Relaxed surfaces of AlCo4Fe (P3m1)

Miller indices refer to the conventional cell with roughly a = 4.0 Å, c = 4.9 Å. A slab's termination, or an adsorbate's site, needn't be the most stable one. Unless it was free, the lattice is the bulk crystal's, which may come from another functional.

A (01-12) slab (6 Al, 24 Co and 6 Fe atoms, net moment 58.3 μB), relaxed in r2SCAN with the first 12 atoms held:
36
Lattice="4.008 0 0 0 8.4986 0 0 0 24.2079" pbc="T T F"
Co 2.004 1.428 11.092
Co 0 2.845 11.09
Co 2.004 4.233 11.131
Al 0 5.675 11.095
Co 2.004 7.106 11.075
Fe 0 8.487 11.125
Al 2.004 0.012 13.097
Co 0 1.443 13.077
Fe 2.004 2.824 13.127
Co 0 4.263 13.094
Co 2.004 5.681 13.093
Co 0 7.068 13.133
Al 0 8.478 6.957
Co 2.004 1.421 7.147
Fe 0 2.852 7.149
Co 2.004 4.316 7.122
Co 0 5.692 7.185
Co 2.004 7.006 7.189
Co 2.004 0.009 9.043
Co 0 1.387 9.115
Al 2.004 2.847 9.085
Co 0 4.256 9.094
Fe 2.004 5.658 9.107
Co 0 7.136 9.105
Co 0 0.018 15.121
Co 2.004 1.378 15.121
Al 0 2.853 15.085
Co 2.004 4.31 15.059
Co 2.004 7.094 15.118
Fe 0 5.647 15.167
Co 0 1.441 17.035
Co 2.004 2.853 16.992
Co 0 7.137 17.026
Fe 2.004 0.012 17.122
Co 0 4.181 17.074
Al 2.004 5.644 17.223

A (11-20) slab (6 Al, 24 Co and 6 Fe atoms, net moment 58.1 μB), relaxed in r2SCAN:
36
Lattice="4.9024 0 0 0 6.9421 0 0 0 24.16" pbc="T T F"
Al 4.893 6.934 6.961
Fe 1.608 2.304 7.097
Co 4.057 2.344 7.148
Co 0.873 4.609 7.108
Co 3.316 4.638 7.161
Co 2.449 6.912 7.174
Co 3.29 1.151 9.038
Co 0.84 1.156 9.063
Al 0.006 3.487 9.084
Co 2.456 3.458 9.095
Fe 1.594 5.779 9.062
Co 4.046 5.808 9.104
Al 0.011 0.007 11.085
Co 2.463 0.003 11.086
Fe 1.597 2.309 11.073
Co 4.035 2.313 11.075
Co 0.852 4.632 11.082
Co 3.285 4.634 11.081
Co 0.852 1.161 13.078
Co 3.285 1.163 13.079
Al 0.011 3.478 13.075
Co 2.463 3.474 13.074
Fe 1.597 5.78 13.087
Co 4.035 5.785 13.085
Al 0.006 0.016 15.076
Fe 1.594 2.308 15.098
Co 4.046 2.337 15.056
Co 0.84 4.627 15.097
Co 3.29 4.622 15.122
Co 2.456 6.929 15.065
Co 3.316 1.167 16.999
Co 2.449 3.441 16.986
Co 4.057 5.815 17.012
Co 0.873 1.138 17.052
Fe 1.608 5.775 17.063
Al 4.893 3.463 17.2

A (21-30) slab (8 Al, 32 Co and 8 Fe atoms, net moment 77.4 μB), relaxed in r2SCAN with the first 20 atoms held:
48
Lattice="4.9024 0 0 0 10.6042 0 0 0 24.1981" pbc="T T F"
Co 0.85 5.302 10.131
Co 3.281 5.302 10.131
Fe 1.606 3.03 10.568
Co 4.049 3.03 10.568
Al 0.008 0.757 11.006
Co 2.462 0.757 11.006
Co 0.85 9.089 11.443
Co 3.281 9.089 11.443
Fe 1.606 6.817 11.88
Co 4.049 6.817 11.88
Al 0.008 4.545 12.318
Co 2.462 4.545 12.318
Co 0.85 2.272 12.755
Co 3.281 2.272 12.755
Fe 1.606 0 13.192
Co 4.049 0 13.192
Al 0.008 8.332 13.63
Co 2.462 8.332 13.63
Co 0.85 6.06 14.067
Co 3.281 6.06 14.067
Al 4.835 10.561 7.121
Co 2.397 10.564 7.26
Co 0.86 8.303 7.558
Co 3.304 8.337 7.603
Fe 1.596 6.043 7.97
Co 4.058 6.09 8.033
Al 0.015 3.771 8.28
Co 2.48 3.763 8.509
Co 0.888 1.523 8.805
Co 3.337 1.535 8.752
Fe 1.571 9.835 9.271
Co 4.015 9.836 9.322
Co 2.445 7.558 9.719
Al 4.9 7.584 9.705
Fe 1.604 3.785 14.51
Co 4.057 3.803 14.467
Al 0.028 1.52 14.899
Co 2.473 1.51 14.907
Co 0.85 9.827 15.425
Co 3.282 9.805 15.456
Co 4.038 7.59 15.732
Fe 1.603 7.555 15.812
Co 2.47 5.251 16.136
Al 0.01 5.312 16.351
Co 0.907 2.995 16.647
Co 3.366 3.012 16.59
Fe 1.731 0.779 17.004
Co 4.139 0.768 16.991

A (21-30) slab (8 Al, 32 Co and 8 Fe atoms, net moment 77.5 μB), relaxed in r2SCAN with the first 20 atoms held:
48
Lattice="4.9024 0 0 0 10.6042 0 0 0 24.1981" pbc="T T F"
Fe 1.606 3.03 10.131
Co 4.049 3.03 10.131
Al 0.008 0.757 10.568
Co 2.462 0.757 10.568
Co 0.85 9.089 11.006
Co 3.281 9.089 11.006
Fe 1.606 6.817 11.443
Co 4.049 6.817 11.443
Al 0.008 4.545 11.88
Co 2.462 4.545 11.88
Co 0.85 2.272 12.318
Co 3.281 2.272 12.318
Fe 1.606 0 12.755
Co 4.049 0 12.755
Al 0.008 8.332 13.192
Co 2.462 8.332 13.192
Co 0.85 6.06 13.63
Co 3.281 6.06 13.63
Fe 1.606 3.787 14.067
Co 4.049 3.787 14.067
Co 0.802 8.297 7.148
Co 3.237 8.264 7.263
Fe 1.559 6.05 7.545
Co 4.015 6.088 7.601
Al 4.894 3.758 7.835
Co 2.445 3.78 8.059
Co 0.871 1.509 8.41
Co 3.324 1.536 8.448
Fe 1.635 9.859 8.788
Co 4.09 9.885 8.762
Co 2.429 7.558 9.302
Al 4.885 7.592 9.284
Co 0.831 5.297 9.694
Co 3.282 5.278 9.678
Al 0.026 1.525 14.492
Co 2.475 1.507 14.488
Co 0.901 9.856 14.922
Co 3.342 9.85 14.927
Fe 1.545 7.518 15.439
Co 3.997 7.58 15.364
Co 2.457 5.256 15.692
Al 0 5.316 15.913
Co 0.887 3.008 16.216
Co 3.325 3.012 16.185
Co 4.085 0.768 16.602
Fe 1.626 0.773 16.663
Co 2.566 9.12 16.937
Al 0.109 9.098 17.119

A (22-41) slab (11 Al, 44 Co and 11 Fe atoms, net moment 106.9 μB), relaxed in r2SCAN with the first 26 atoms held:
66
Lattice="6.9421 0 0 3.471 10.0075 0 0 0 24.7672" pbc="T T F"
Co 8.099 8.369 10.333
Al 3.471 9.213 10.505
Co 2.314 0.03 10.674
Fe 4.628 0.77 10.825
Co 6.942 1.61 10.997
Co 2.314 2.412 11.161
Co 4.628 3.164 11.314
Al 6.942 4.008 11.487
Co 2.314 4.833 11.656
Fe 4.628 5.574 11.807
Co 6.942 6.413 11.979
Co 9.256 7.215 12.143
Co 4.628 7.967 12.296
Al 6.942 8.811 12.469
Co 9.256 9.636 12.637
Fe 1.157 0.369 12.789
Co 3.471 1.209 12.96
Co 5.785 2.011 13.124
Co 1.157 2.763 13.278
Al 3.471 3.607 13.45
Co 5.785 4.432 13.619
Fe 8.099 5.172 13.77
Co 3.471 6.012 13.942
Co 5.785 6.814 14.106
Co 8.099 7.566 14.26
Al 3.471 8.41 14.432
Co 6.827 2.373 7.245
Co 2.182 3.266 7.399
Co 4.571 3.867 7.487
Al 6.91 4.81 7.483
Co 2.297 5.654 7.772
Fe 4.63 6.332 7.901
Co 6.959 7.172 8.156
Co 9.255 8.018 8.298
Co 4.598 8.741 8.427
Al 6.954 9.624 8.434
Co 5.842 0.427 8.697
Fe 1.197 1.147 8.838
Co 3.494 2.009 9.055
Co 5.772 2.792 9.191
Co 8.072 3.545 9.403
Al 3.446 4.406 9.532
Co 5.776 5.229 9.697
Fe 8.097 5.968 9.837
Co 3.486 6.799 10.028
Co 5.792 7.638 10.142
Co 5.798 9.23 14.615
Fe 8.125 9.971 14.771
Co 6.977 0.808 14.907
Co 2.349 1.613 15.104
Co 4.635 2.379 15.211
Al 6.95 3.217 15.362
Co 2.338 4.033 15.55
Fe 4.614 4.774 15.824
Co 6.938 5.62 15.878
Co 2.309 6.465 16.089
Co 4.595 7.168 16.15
Al 6.955 7.989 16.507
Co 9.291 8.862 16.542
Fe 4.66 9.611 16.698
Co 3.515 0.441 16.777
Co 5.826 1.255 16.965
Co 1.201 2.065 17.106
Al 3.543 2.843 17.436
Co 5.917 3.584 17.459
Fe 8.223 4.45 17.523

A (22-41) slab (11 Al, 44 Co and 11 Fe atoms, net moment 106.5 μB), relaxed in r2SCAN with the first 26 atoms held:
66
Lattice="6.9421 0 0 3.471 10.0075 0 0 0 24.7748" pbc="T T F"
Al 3.471 9.213 10.341
Co 2.314 0.03 10.51
Fe 4.628 0.77 10.661
Co 6.942 1.61 10.833
Co 2.314 2.412 10.997
Co 4.628 3.164 11.15
Al 6.942 4.008 11.323
Co 2.314 4.833 11.492
Fe 4.628 5.574 11.643
Co 6.942 6.413 11.815
Co 9.256 7.215 11.979
Co 4.628 7.967 12.132
Al 6.942 8.811 12.305
Co 9.256 9.636 12.473
Fe 1.157 0.369 12.625
Co 3.471 1.209 12.796
Co 5.785 2.011 12.96
Co 1.157 2.763 13.114
Al 3.471 3.607 13.286
Co 5.785 4.432 13.455
Fe 8.099 5.172 13.606
Co 3.471 6.012 13.778
Co 5.785 6.814 13.942
Co 8.099 7.566 14.096
Al 3.471 8.41 14.268
Co 5.785 9.235 14.437
Co 2.279 3.268 7.306
Co 4.541 3.935 7.337
Al 6.912 4.727 7.378
Co 2.292 5.657 7.607
Fe 4.619 6.339 7.744
Co 6.962 7.159 7.975
Co 9.238 8.017 8.148
Co 4.588 8.738 8.286
Al 6.931 9.622 8.258
Co 5.799 0.435 8.581
Fe 1.184 1.152 8.667
Co 3.495 1.999 8.884
Co 5.797 2.789 8.962
Co 8.054 3.531 9.241
Al 3.446 4.408 9.392
Co 5.772 5.236 9.542
Fe 8.094 5.978 9.679
Co 3.481 6.803 9.871
Co 5.788 7.632 9.978
Co 8.076 8.37 10.192
Fe 8.117 9.965 14.602
Co 6.965 0.812 14.743
Co 2.337 1.623 14.949
Co 4.626 2.367 15.044
Al 6.942 3.225 15.224
Co 2.334 4.037 15.401
Fe 4.666 4.766 15.558
Co 6.969 5.634 15.714
Co 2.286 6.5 15.97
Co 4.578 7.172 16.043
Al 6.941 7.993 16.34
Co 9.276 8.874 16.374
Fe 4.649 9.613 16.532
Co 3.503 0.434 16.61
Co 5.805 1.278 16.808
Co 1.163 2.044 16.953
Al 3.509 2.801 17.3
Co 5.829 3.645 17.316
Fe 8.224 4.432 17.411
Co 3.626 5.284 17.504

A (10-10) slab (3 Al, 12 Co and 3 Fe atoms, net moment 29.3 μB), relaxed in r2SCAN with the first 6 atoms held:
18
Lattice="4.008 0 0 0 4.9024 0 0 0 23.3961" pbc="T T F"
Al 2.004 0.008 10.541
Co 2.004 2.462 10.541
Co 0 0.85 11.698
Co 0 3.281 11.698
Fe 2.004 1.606 12.855
Co 2.004 4.049 12.855
Al 0 4.853 7.138
Co 0 2.422 7.254
Co 2.004 0.876 8.217
Co 2.004 3.326 8.165
Fe 0 1.586 9.407
Co 0 4.027 9.43
Al 0 0.03 13.977
Co 0 2.477 13.994
Co 2.004 0.88 15.222
Co 2.004 3.32 15.251
Fe 0 1.733 16.215
Co 0 4.129 16.191

A (10-11) slab (4 Al, 16 Co and 4 Fe atoms, net moment 39.8 μB), relaxed in r2SCAN with the first 12 atoms held:
24
Lattice="4.008 0 0 2.004 6.0068 0 0 0 24.0837" pbc="T T F"
Co 4.008 2.02 9.943
Co 2.004 4.005 9.93
Co 4.008 5.968 9.903
Fe 2.004 1.968 11.324
Co 4.008 4.005 11.348
Al 2.004 6.003 11.345
Co 2.004 3.962 12.736
Co 2.004 0.015 12.776
Co 4.008 1.999 12.763
Co 2.004 1.999 14.181
Al 4.008 3.997 14.178
Fe 2.004 5.97 14.157
Co 4.008 2.105 7.048
Co 2.004 4.003 7.143
Co 4.008 5.931 7.147
Co 4.008 0.006 8.389
Al 2.004 1.979 8.503
Fe 4.008 3.977 8.477
Co 2.004 0.02 15.572
Co 4.008 1.995 15.604
Co 2.004 3.961 15.623
Fe 4.008 4.096 16.944
Co 2.004 5.878 16.904
Al 2.004 1.961 17.029

A (12-32) slab (9 Al, 36 Co and 9 Fe atoms, net moment 88.2 μB), relaxed in r2SCAN with the first 18 atoms held:
54
Lattice="6.3323 0 0 1.2585 9.3116 0 0 0 23.4261" pbc="T T F"
Co 3.195 0.016 10.54
Co 3.809 4.663 10.549
Al 1.275 1.557 10.552
Co 5.671 3.09 10.573
Co 1.906 6.214 10.55
Fe 6.307 7.749 10.569
Co 5.712 0.524 11.707
Fe 3.78 2.06 11.726
Co 1.926 3.637 11.697
Al 6.338 5.179 11.708
Co 4.403 6.712 11.729
Co 2.54 8.285 11.706
Co 1.876 1.022 12.886
Co 6.346 2.595 12.863
Co 4.443 4.146 12.864
Fe 2.511 5.681 12.882
Co 6.99 7.259 12.853
Al 5.07 8.801 12.865
Al 1.311 9.247 7.093
Co 4.401 1.409 7.247
Co 0.831 4.702 7.206
Fe 5.158 6.197 7.211
Co 3.192 7.692 7.178
Co 2.597 3.047 7.265
Al 5.084 3.644 8.106
Fe 2.482 0.473 8.224
Co 0.637 2.074 8.211
Co 3.154 5.188 8.221
Co 1.295 6.774 8.163
Co 5.712 8.273 8.252
Co 5.097 1.045 9.388
Co 3.22 2.593 9.436
Fe 1.256 4.122 9.409
Co 5.717 5.687 9.392
Al 3.807 7.25 9.429
Co 1.86 8.778 9.462
Co 4.478 1.578 13.97
Al 2.532 3.114 13.997
Co 6.915 4.668 13.997
Co 5.081 6.214 14.025
Co 3.16 7.751 14.015
Fe 7.569 9.297 14.028
Co 2.611 0.546 15.215
Co 0.645 2.051 15.162
Co 3.195 5.179 15.199
Co 5.651 8.269 15.185
Fe 5.031 3.57 15.267
Al 1.277 6.759 15.292
Co 1.217 4.186 16.141
Co 5.622 5.653 16.181
Fe 3.768 7.298 16.245
Co 1.977 8.993 16.194
Al 4.986 1.073 16.313
Co 3.019 2.593 16.25

A (31-40) slab (11 Al, 44 Co and 11 Fe atoms, net moment 106.6 μB), relaxed in r2SCAN with the first 26 atoms held:
66
Lattice="4.9024 0 0 0 14.4511 0 0 0 24.4087" pbc="T T F"
Al 0.008 1.112 10.279
Co 2.462 1.112 10.279
Fe 1.606 7.226 10.6
Co 4.049 7.226 10.6
Co 0.85 13.339 10.921
Co 3.281 13.339 10.921
Al 0.008 5.002 11.242
Co 2.462 5.002 11.242
Fe 1.606 11.116 11.563
Co 4.049 11.116 11.563
Co 0.85 2.779 11.883
Co 3.281 2.779 11.883
Al 0.008 8.893 12.204
Co 2.462 8.893 12.204
Fe 1.606 0.556 12.525
Co 4.049 0.556 12.525
Co 0.85 6.67 12.846
Co 3.281 6.67 12.846
Al 0.008 12.784 13.167
Co 2.462 12.784 13.167
Fe 1.606 4.446 13.488
Co 4.049 4.446 13.488
Co 0.85 10.56 13.809
Co 3.281 10.56 13.809
Al 0.008 2.223 14.13
Co 2.462 2.223 14.13
Co 0.803 12.196 7.153
Co 3.24 12.171 7.267
Al 4.834 3.876 7.44
Co 2.398 3.882 7.58
Fe 1.56 9.991 7.748
Co 4.028 10.035 7.815
Co 0.85 1.655 8.057
Co 3.302 1.693 8.109
Al 0.012 7.743 8.251
Co 2.475 7.76 8.478
Fe 1.63 13.901 8.641
Co 4.085 13.927 8.614
Co 3.337 5.572 8.928
Co 0.887 5.563 8.983
Al 4.887 11.693 9.343
Co 2.431 11.658 9.362
Fe 1.573 3.321 9.646
Co 4.023 3.326 9.696
Co 3.286 9.425 9.947
Co 0.84 9.443 9.956
Co 4.056 8.35 14.415
Fe 1.604 8.335 14.456
Co 0.897 0.005 14.759
Co 3.341 0.004 14.756
Al 0.025 6.12 15.047
Co 2.471 6.107 15.059
Co 3.995 12.234 15.399
Fe 1.545 12.175 15.482
Co 0.853 3.886 15.775
Co 3.286 3.857 15.816
Co 2.461 9.945 15.931
Al 0.004 10.023 16.144
Co 4.048 1.683 16.292
Fe 1.606 1.692 16.37
Co 3.365 7.749 16.607
Co 0.909 7.744 16.655
Co 2.567 13.921 16.828
Al 0.107 13.907 17.015
Fe 1.725 5.576 17.218
Co 4.137 5.554 17.198

A (01-13) slab (7 Al, 28 Co and 7 Fe atoms, net moment 67.7 μB), relaxed in r2SCAN with the first 16 atoms held:
42
Lattice="4.008 0 0 -2.004 11.5094 0 0 0 24.2027" pbc="T T F"
Co 2.004 8.725 10.228
Co 0 7.33 10.477
Fe 2.004 5.918 10.759
Co 0 4.549 10.95
Al 2.004 3.144 11.219
Co 0 1.73 11.505
Co 2.004 0.356 11.707
Co 2.004 10.47 11.955
Fe 0 9.058 12.237
Co 2.004 7.69 12.428
Al 0 6.284 12.697
Co 2.004 4.87 12.984
Co 0 3.497 13.185
Co 2.004 2.101 13.433
Fe 0 0.689 13.716
Co 0 10.83 13.907
Co 0 3.738 7.213
Co 2.004 2.381 7.453
Co 0 1.085 7.568
Fe 0 11.151 7.828
Al 0 8.316 8.135
Co 2.004 9.754 8.099
Co 2.004 6.926 8.64
Co 0 5.615 8.758
Co 2.004 4.272 8.904
Fe 0 2.774 9.287
Co 2.004 1.358 9.531
Al 2.004 11.497 9.749
Co 0 10.062 10.027
Al 2.004 9.423 14.152
Co 0 7.987 14.449
Co 2.004 6.65 14.658
Co 0 5.255 14.891
Co 0 2.48 15.295
Fe 2.004 3.757 15.327
Al 2.004 1.071 15.765
Co 2.004 11.08 15.859
Co 0 9.767 16.045
Co 2.004 8.384 16.32
Fe 0 7.024 16.659
Co 2.004 5.678 16.751
Al 0 4.213 17.064

A (02-23) slab (9 Al, 36 Co and 9 Fe atoms, net moment 87.4 μB), relaxed in r2SCAN with the first 20 atoms held:
54
Lattice="4.008 0 0 -2.004 14.3027 0 0 0 24.6047" pbc="T T F"
Co 0 12.367 10.396
Fe 2.004 13.727 10.639
Co 2.004 0.854 10.808
Co 0 2.258 11.005
Co 2.004 3.627 11.24
Al 0 5.06 11.406
Co 2.004 6.479 11.586
Fe 0 7.84 11.829
Co 2.004 9.269 11.998
Co 0 10.673 12.195
Co 2.004 12.042 12.43
Al 0 13.475 12.596
Co 0 0.591 12.776
Fe 2.004 1.952 13.019
Co 0 3.382 13.188
Co 2.004 4.785 13.385
Co 0 6.154 13.619
Al 2.004 7.587 13.785
Co 0 9.006 13.965
Fe 2.004 10.367 14.208
Fe 0 2.964 7.149
Co 2.004 4.36 7.34
Co 0 5.692 7.552
Co 2.004 6.949 7.747
Al 0 8.438 7.704
Co 2.004 9.83 8.096
Fe 0 11.237 8.281
Co 2.004 12.701 8.471
Co 0 14.036 8.688
Co 0 1.044 8.846
Al 2.004 2.458 8.893
Co 0 3.92 9.226
Fe 2.004 5.331 9.471
Co 0 6.799 9.654
Co 2.004 8.168 9.784
Co 0 9.521 10.035
Al 2.004 10.965 10.212
Co 0 11.784 14.385
Co 2.004 13.196 14.597
Co 2.004 0.238 14.784
Al 0 1.696 14.953
Co 2.004 3.132 15.113
Fe 0 4.45 15.41
Co 2.004 5.918 15.655
Co 0 7.393 15.705
Co 2.004 8.638 15.966
Al 0 10.093 16.277
Co 2.004 11.564 16.272
Fe 0 12.903 16.575
Co 0 0.023 16.689
Co 2.004 1.42 16.849
Co 0 2.716 17.103
Co 0 5.686 17.347
Al 2.004 4.123 17.399

A (11-21) slab (6 Al, 24 Co and 6 Fe atoms, net moment 58.8 μB), relaxed in r2SCAN with the first 14 atoms held:
36
Lattice="6.3323 0 0 2.5269 5.8062 0 0 0 24.9458" pbc="T T F"
Fe 5.038 1.919 10.456
Co 0.638 0.418 10.78
Co 5.067 4.704 11.09
Co 6.93 3.158 11.38
Al 2.533 1.66 11.706
Co 4.453 0.152 12.025
Fe 2.502 4.406 12.311
Co 4.433 2.906 12.635
Co 6.336 1.386 12.945
Co 4.393 5.646 13.235
Al 6.328 4.148 13.561
Co 1.916 2.639 13.88
Fe 3.77 1.087 14.166
Co 8.229 5.393 14.49
Co 1.817 1.297 7.239
Co 6.27 5.656 7.551
Co 1.75 3.962 7.745
Al 3.82 2.523 7.923
Co 5.753 0.976 8.312
Fe 3.751 5.194 8.563
Co 5.71 3.721 8.946
Co 1.257 2.22 9.218
Co 3.102 0.677 9.574
Al 7.595 5.001 9.85
Co 3.196 3.47 10.171
Co 3.795 3.867 14.816
Co 5.651 2.335 15.088
Al 1.271 0.84 15.373
Co 5.721 5.107 15.706
Fe 7.555 3.595 16.114
Co 3.171 2.078 16.325
Co 5.098 0.565 16.675
Co 3.208 4.85 16.87
Al 5.091 3.275 17.344
Co 7.003 1.684 17.499
Fe 2.659 0.213 17.711

A (12-33) slab (10 Al, 40 Co and 10 Fe atoms, net moment 97.8 μB), relaxed in r2SCAN with the first 24 atoms held:
60
Lattice="6.3323 0 0 1.2684 10.5281 0 0 0 24.172" pbc="T T F"
Co 1.876 9.692 10.139
Co 6.346 1.524 10.278
Co 5.712 3.889 10.45
Fe 5.048 6.258 10.646
Co 4.463 8.617 10.778
Al 2.543 0.457 10.964
Co 1.876 2.826 11.162
Co 1.282 5.186 11.302
Co 6.98 7.551 11.473
Fe 6.317 9.92 11.669
Co 4.463 1.751 11.801
Al 3.811 4.118 11.987
Co 3.144 6.487 12.185
Co 2.55 8.848 12.325
Co 0.648 0.685 12.496
Fe 6.317 3.054 12.692
Co 5.732 5.413 12.824
Al 5.08 7.78 13.01
Co 4.413 10.149 13.208
Co 2.55 1.981 13.348
Co 1.916 4.347 13.519
Fe 1.253 6.715 13.715
Co 7 9.075 13.847
Al 5.08 0.914 14.033
Co 5.693 9.086 7.243
Co 3.863 0.966 7.395
Co 3.349 3.351 7.502
Fe 2.606 5.737 7.672
Al 0.055 0.015 7.789
Co 1.846 8.128 7.792
Co 5.589 2.33 8.182
Co 5.091 4.712 8.314
Co 4.487 7.077 8.407
Fe 3.748 9.443 8.575
Co 1.901 1.303 8.737
Al 1.243 3.673 8.786
Co 6.94 6.057 9.065
Co 6.365 8.357 9.257
Co 4.47 0.171 9.47
Fe 3.767 2.573 9.641
Co 3.164 4.946 9.761
Al 2.566 7.323 9.942
Co 4.405 3.303 14.208
Co 3.835 5.647 14.355
Co 3.165 8.025 14.54
Fe 2.491 10.381 14.729
Co 0.674 2.222 14.826
Al 6.386 4.584 15.141
Co 5.675 6.957 15.243
Co 5.148 9.279 15.446
Co 3.181 1.143 15.591
Fe 2.511 3.503 15.777
Co 2.002 5.936 15.823
Co 5.628 0.105 16.222
Al 1.24 8.259 16.176
Co 5.127 2.487 16.289
Co 4.334 4.849 16.408
Fe 3.792 7.251 16.691
Co 3.272 9.646 16.762
Al 1.19 1.437 17.024
